Relaxed point defects in Au3TiTe4 (P-43m)

Each is one defect in a periodic cell, named by the atoms that it adds and removes. Nearby atoms may have rearranged, and its site needn't be the most stable one. Unless it was free, the lattice is the bulk crystal's, which may come from another functional.

One Au vacancy (Au17Te24Ti6), relaxed in r2SCAN+rVV10:
47
Lattice="6.1378 -6.1378 6.1378 12.2755 -12.2755 0 30.6888 -12.2755 0" pbc="T T T"
Au 15.278 -9.265 0.096
Au 9.273 -9.149 0.096
Te 38.282 -23.089 1.443
Te 29.233 -19.875 1.443
Te 32.208 -16.903 1.449
Te 23.032 -13.785 1.449
Te 35.347 -19.892 1.468
Te 26.04 -16.927 1.511
Te 29.2 -13.762 1.511
Te 16.891 -13.743 1.503
Te 19.893 -10.797 1.468
Te 7.66 -4.671 1.503
Te 13.594 -10.603 1.699
Te 10.957 -7.81 1.699
Ti 33.758 -21.482 3.045
Au 18.413 -15.344 3.045
Au 15.279 -12.205 3.045
Au 9.272 -6.209 3.045
Au 39.958 -24.443 3.102
Au 36.866 -21.458 3.057
Ti 39.826 -21.477 3.079
Au 27.557 -18.522 3.102
Au 33.753 -18.419 3.062
Au 30.697 -15.373 3.081
Ti 15.346 -15.341 3.068
Ti 21.481 -15.348 3.068
Au 24.543 -15.316 3.081
Ti 27.62 -15.344 3.06
Au 21.486 -12.27 3.062
Ti 15.413 -9.212 3.079
Au 18.374 -9.231 3.057
Te 25.882 -20.1 4.484
Te 10.944 -10.589 4.484
Te 35.351 -23.051 4.631
Te 32.164 -19.914 4.631
Te 29.166 -16.968 4.624
Te 26.074 -13.721 4.624
Te 44.477 -26.066 4.665
Te 16.912 -16.907 4.653
Te 23.039 -16.898 4.665
Te 19.915 -13.782 4.653
Te 16.969 -10.848 4.686
Te 7.582 -7.566 4.686
Au 27.574 -21.479 6.052
Au 33.758 -21.482 6.134
Au 27.62 -15.344 6.129
Au 9.253 -9.21 6.052
